Relaxed structures: R-3m RbLaO2(10-14) on Pnnm CaCl2(110)

5 cells of RbLaO2(10-14) on 4 of CaCl2(110), with [3-2-1-1] along [1-10]; the film is strained by +4.5% and −1.9% in the plane and −0.7% along its normal. The learned potential PET-MAD placed the film on the substrate, for up to three pairs of terminations. DFT then relaxed up to 6 Å on each side of the interface, with the rest of the substrate held and the rest of the film rigid, and the same atoms of each slab alone.

The interface (40 Ca, 80 Cl, 35 La, 70 O and 35 Rb atoms), relaxed in r2SCAN+rVV10:
260
Lattice="0 8.9644 0 -16.5697 0 0 0 0 53.76" pbc="T T F"
Cl -12.429 4.214 6.69
Cl -8.287 4.214 6.69
Cl -4.144 4.214 6.69
Cl -0.002 4.214 6.69
Cl -14.5 0.99 7.828
Cl -10.357 0.99 7.828
Cl -6.215 0.99 7.828
Cl -2.072 0.99 7.828
Ca -14.5 3.805 8.305
Ca -10.358 3.805 8.305
Ca -6.216 3.805 8.305
Ca -2.073 3.805 8.305
Ca -12.429 8.3 8.488
Ca -8.287 8.3 8.488
Ca -4.144 8.3 8.488
Ca -0.002 8.3 8.488
Cl -14.498 6.577 8.781
Cl -10.356 6.577 8.781
Cl -6.213 6.577 8.781
Cl -2.071 6.577 8.781
Cl -12.429 3.454 10.158
Cl -8.286 3.454 10.158
Cl -4.144 3.454 10.158
Cl -0.001 3.454 10.158
Cl -12.427 8.745 11.111
Cl -8.285 8.745 11.111
Cl -4.143 8.745 11.111
Cl 0 8.745 11.111
Cl -14.498 5.679 12.582
Cl -10.356 5.679 12.582
Cl -6.214 5.679 12.582
Cl -2.071 5.679 12.582
Ca -12.427 3.914 12.861
Ca -8.285 3.914 12.861
Ca -4.142 3.914 12.861
Ca 0 3.914 12.861
Ca -14.498 8.396 12.861
Ca -10.356 8.396 12.861
Ca -6.214 8.396 12.861
Ca -2.071 8.396 12.861
Cl -14.498 2.15 13.141
Cl -10.356 2.15 13.141
Cl -6.214 2.15 13.141
Cl -2.071 2.15 13.141
Cl -12.427 8.192 14.636
Cl -8.285 8.192 14.636
Cl -4.142 8.192 14.636
Cl 0 8.192 14.636
Cl -12.427 4.308 15.565
Cl -8.285 4.308 15.565
Cl -4.142 4.308 15.565
Cl 0 4.308 15.565
Cl -14.498 1.386 17.06
Cl -10.356 1.386 17.06
Cl -6.214 1.386 17.06
Cl -2.071 1.386 17.06
Ca -14.498 4.104 17.34
Ca -10.356 4.104 17.34
Ca -6.214 4.104 17.34
Ca -2.071 4.104 17.34
Ca -12.427 8.586 17.34
Ca -8.285 8.586 17.34
Ca -4.142 8.586 17.34
Ca 0 8.586 17.34
Cl -14.498 6.821 17.619
Cl -10.356 6.821 17.619
Cl -6.214 6.821 17.619
Cl -2.071 6.821 17.619
Cl -12.427 3.899 19.115
Cl -8.285 3.899 19.115
Cl -4.142 3.899 19.115
Cl 0 3.899 19.115
Cl -12.427 0.015 20.043
Cl -8.285 0.015 20.043
Cl -4.142 0.015 20.043
Cl 0 0.015 20.043
Cl -14.498 6.058 21.538
Cl -10.356 6.058 21.538
Cl -6.214 6.058 21.538
Cl -2.071 6.058 21.538
Ca -12.427 4.293 21.818
Ca -8.285 4.293 21.818
Ca -4.142 4.293 21.818
Ca 0 4.293 21.818
Ca -14.498 8.775 21.818
Ca -10.356 8.775 21.818
Ca -6.214 8.775 21.818
Ca -2.071 8.775 21.818
Cl -14.498 2.528 22.097
Cl -10.356 2.528 22.097
Cl -6.214 2.528 22.097
Cl -2.071 2.528 22.097
Cl -8.284 8.595 23.544
Cl -12.468 8.511 23.608
Cl -4.111 8.503 23.599
Cl -0.004 8.519 23.621
Cl -8.283 4.707 24.505
Cl -4.171 4.738 24.508
Cl -0.003 4.735 24.508
Cl -12.483 4.767 24.498
Ca -10.363 4.324 26.236
Ca -4.299 8.784 26.218
Cl -14.513 1.54 26.259
Cl -6.27 1.598 26.35
Cl -2.133 1.561 26.275
Ca -14.522 4.362 26.333
Ca -6.267 4.388 26.322
Ca -2.087 4.375 26.282
Ca -12.385 8.671 26.257
Ca -0.041 8.776 26.267
Cl -10.458 1.539 26.355
Cl -2.139 7.151 26.905
Cl -10.343 7.048 26.987
Cl -14.548 7.131 27.004
Cl -6.258 7.136 27.124
Ca -8.398 0.097 27.655
Cl -12.416 4.125 27.891
Cl -4.154 4.202 27.908
Cl -8.334 3.942 27.98
Cl -0.047 4.18 27.976
O -8.605 0.28 29.715
Rb -9.59 5.702 30.397
Rb -6.02 7.441 30.544
Rb -2.754 0.418 30.637
Rb -16.01 2.235 30.607
La -11.017 0.572 30.792
O -5.318 1.874 30.783
La -7.576 2.424 30.76
O -11.883 7.372 30.752
O -1.942 3.666 30.913
Rb -12.809 4.027 30.894
La -4.237 4.018 30.924
O -15.209 5.524 30.912
La -0.973 5.82 30.852
La -14.252 7.628 30.858
O -13.304 1.072 31.024
O -0.074 8.237 30.993
O -10.027 2.814 31.1
O -6.694 4.624 31.067
O -3.388 6.401 31.07
O -10.993 0.681 33.117
O -7.726 2.465 33.117
O -1.095 6.125 33.186
O -14.346 7.902 33.18
O -4.415 4.311 33.259
La -13.434 1.234 33.443
La -10.096 3.031 33.428
La -6.806 4.835 33.433
Rb -11.763 6.592 33.447
La -3.491 6.63 33.427
Rb -8.457 8.32 33.414
La -0.189 8.428 33.403
Rb -5.159 1.191 33.466
Rb -1.82 2.992 33.534
Rb -15.13 4.792 33.534
O -15.778 1.739 33.675
O -12.489 3.502 33.701
O -9.178 5.34 33.678
O -5.898 7.127 33.659
O -2.544 8.925 33.668
O -13.507 1.411 35.892
O -10.192 3.204 35.892
O -6.879 4.997 35.892
O -3.565 6.79 35.892
O -0.251 8.583 35.892
Rb -10.913 0.134 36.121
La -2.624 0.136 36.121
La -15.88 1.929 36.121
Rb -7.599 1.926 36.121
La -12.566 3.722 36.121
Rb -4.285 3.719 36.121
La -9.252 5.515 36.121
Rb -0.971 5.512 36.121
Rb -14.227 7.305 36.121
La -5.938 7.308 36.121
O -5 0.655 36.349
O -1.686 2.448 36.349
O -14.941 4.241 36.349
O -11.627 6.034 36.349
O -8.314 7.827 36.349
O -2.666 0.362 38.561
O -15.921 2.155 38.561
O -12.607 3.948 38.561
O -9.293 5.741 38.561
O -5.979 7.534 38.561
Rb -13.328 0.877 38.791
La -5.038 0.88 38.79
Rb -10.014 2.67 38.791
La -1.725 2.672 38.79
La -14.98 4.465 38.79
Rb -6.7 4.463 38.791
La -11.666 6.258 38.79
Rb -3.386 6.255 38.791
Rb -0.072 8.048 38.791
La -8.352 8.051 38.79
O -7.414 1.399 39.018
O -4.1 3.192 39.018
O -0.786 4.985 39.018
O -14.042 6.777 39.018
O -10.728 8.57 39.018
O -5.08 1.105 41.23
O -1.766 2.898 41.23
O -15.022 4.691 41.23
O -11.708 6.484 41.23
O -8.394 8.277 41.23
Rb -15.742 1.62 41.46
La -7.453 1.623 41.46
Rb -12.429 3.413 41.46
La -4.139 3.416 41.46
Rb -9.115 5.206 41.46
La -0.825 5.209 41.46
La -14.081 7.002 41.46
Rb -5.801 6.999 41.46
La -10.767 8.794 41.46
Rb -2.487 8.792 41.46
O -13.143 0.349 41.688
O -9.829 2.142 41.688
O -6.515 3.935 41.688
O -3.201 5.728 41.688
O -16.457 7.521 41.688
O -10.843 0.002 43.903
O -7.529 1.794 43.903
O -4.215 3.587 43.903
O -0.901 5.38 43.903
O -14.157 7.173 43.903
Rb -4.945 0.574 44.097
Rb -1.631 2.367 44.097
Rb -14.887 4.16 44.097
Rb -11.573 5.952 44.097
Rb -8.259 7.745 44.097
La -13.213 0.488 44.161
La -9.899 2.28 44.161
La -6.585 4.073 44.161
La -3.271 5.866 44.161
La -16.527 7.659 44.161
O -15.621 1.024 44.373
O -12.307 2.817 44.373
O -8.994 4.61 44.373
O -5.68 6.403 44.373
O -2.366 8.196 44.373
O -13.317 0.702 46.521
O -10.003 2.495 46.521
O -6.689 4.288 46.521
O -3.375 6.08 46.521
O -0.061 7.873 46.521
La -15.75 1.291 46.686
La -12.436 3.084 46.686
La -9.122 4.877 46.686
La -5.808 6.67 46.686
La -2.495 8.463 46.686
O -1.51 1.656 46.795
O -14.766 3.449 46.795
O -11.452 5.242 46.795
O -8.138 7.035 46.795
O -4.824 8.828 46.795
Rb -7.323 1.331 47.003
Rb -4.009 3.123 47.003
Rb -0.695 4.916 47.003
Rb -13.951 6.709 47.003
Rb -10.637 8.502 47.003

The strained slab of R-3m RbLaO2(10-14) alone (35 La, 70 O and 35 Rb atoms), relaxed in r2SCAN+rVV10:
140
Lattice="0 8.9644 0 -16.5697 0 0 0 0 30.24" pbc="T T F"
Rb -2.801 0.372 6.964
Rb -16.055 2.167 6.963
Rb -12.742 3.961 6.965
Rb -9.428 5.751 6.963
Rb -6.114 7.545 6.964
O -8.609 0.06 7.104
O -5.295 1.853 7.105
O -1.981 3.647 7.104
O -15.237 5.439 7.104
O -11.923 7.232 7.104
La -10.943 0.427 7.218
La -7.629 2.22 7.218
La -4.315 4.014 7.217
La -1.001 5.806 7.218
La -14.257 7.599 7.218
O -13.361 1.003 7.372
O -10.047 2.795 7.372
O -6.733 4.588 7.372
O -3.42 6.382 7.372
O -0.105 8.175 7.372
O -11.063 0.677 9.521
O -7.749 2.47 9.521
O -4.436 4.263 9.521
O -1.121 6.056 9.521
O -14.377 7.849 9.521
La -13.469 1.222 9.753
Rb -5.171 1.165 9.812
Rb -1.861 2.948 9.808
La -10.155 3.015 9.753
Rb -15.117 4.743 9.81
La -6.841 4.808 9.753
Rb -11.801 6.539 9.811
La -3.527 6.601 9.753
Rb -8.487 8.332 9.811
La -0.213 8.393 9.753
O -15.836 1.707 9.988
O -12.522 3.5 9.988
O -9.208 5.293 9.988
O -5.894 7.085 9.988
O -2.58 8.878 9.988
O -13.54 1.375 12.219
O -10.226 3.168 12.219
O -6.912 4.961 12.219
O -3.598 6.754 12.219
O -0.284 8.547 12.219
Rb -10.947 0.097 12.449
La -2.657 0.1 12.449
La -15.913 1.893 12.449
Rb -7.633 1.89 12.449
La -12.599 3.686 12.449
Rb -4.319 3.683 12.449
La -9.285 5.479 12.449
Rb -1.005 5.476 12.449
Rb -14.261 7.269 12.449
La -5.971 7.272 12.449
O -5.033 0.619 12.677
O -1.719 2.412 12.677
O -14.975 4.205 12.677
O -11.661 5.998 12.677
O -8.347 7.791 12.677
O -2.699 0.326 14.888
O -15.955 2.119 14.888
O -12.641 3.912 14.888
O -9.327 5.705 14.888
O -6.013 7.497 14.888
Rb -13.361 0.841 15.118
La -5.072 0.844 15.118
Rb -10.048 2.634 15.118
La -1.758 2.636 15.118
La -15.014 4.429 15.118
Rb -6.734 4.426 15.118
La -11.7 6.222 15.118
Rb -3.42 6.219 15.118
La -8.386 8.015 15.118
Rb -0.106 8.012 15.118
O -7.448 1.363 15.346
O -4.134 3.156 15.346
O -0.82 4.949 15.346
O -14.076 6.741 15.346
O -10.762 8.534 15.346
O -5.114 1.069 17.557
O -1.8 2.862 17.557
O -15.056 4.655 17.557
O -11.742 6.448 17.557
O -8.428 8.241 17.557
Rb -15.776 1.584 17.787
La -7.487 1.587 17.787
Rb -12.462 3.377 17.787
La -4.173 3.38 17.787
Rb -9.148 5.17 17.787
La -0.859 5.173 17.787
La -14.115 6.965 17.787
Rb -5.834 6.963 17.787
La -10.801 8.758 17.787
Rb -2.521 8.756 17.787
O -13.177 0.313 18.015
O -9.863 2.106 18.015
O -6.549 3.899 18.015
O -3.235 5.692 18.015
O -16.491 7.485 18.015
O -7.562 1.758 20.23
O -4.248 3.551 20.23
O -0.934 5.344 20.23
O -14.19 7.137 20.23
O -10.876 8.93 20.23
Rb -4.979 0.538 20.424
Rb -1.665 2.331 20.424
Rb -14.92 4.123 20.424
Rb -11.606 5.916 20.424
Rb -8.293 7.709 20.424
La -13.247 0.452 20.488
La -9.933 2.244 20.488
La -6.619 4.037 20.488
La -3.305 5.83 20.488
La -16.561 7.623 20.488
O -15.655 0.988 20.701
O -12.341 2.781 20.701
O -9.027 4.574 20.701
O -5.713 6.367 20.701
O -2.399 8.16 20.701
O -13.351 0.666 22.849
O -10.037 2.459 22.849
O -6.723 4.252 22.849
O -3.409 6.044 22.849
O -0.095 7.837 22.849
La -15.784 1.255 23.013
La -12.47 3.048 23.013
La -9.156 4.841 23.013
La -5.842 6.634 23.013
La -2.528 8.426 23.013
O -1.544 1.62 23.123
O -14.8 3.413 23.123
O -11.486 5.206 23.123
O -8.172 6.999 23.123
O -4.858 8.792 23.123
Rb -7.357 1.294 23.331
Rb -4.043 3.087 23.331
Rb -0.729 4.88 23.331
Rb -13.985 6.673 23.331
Rb -10.671 8.466 23.331
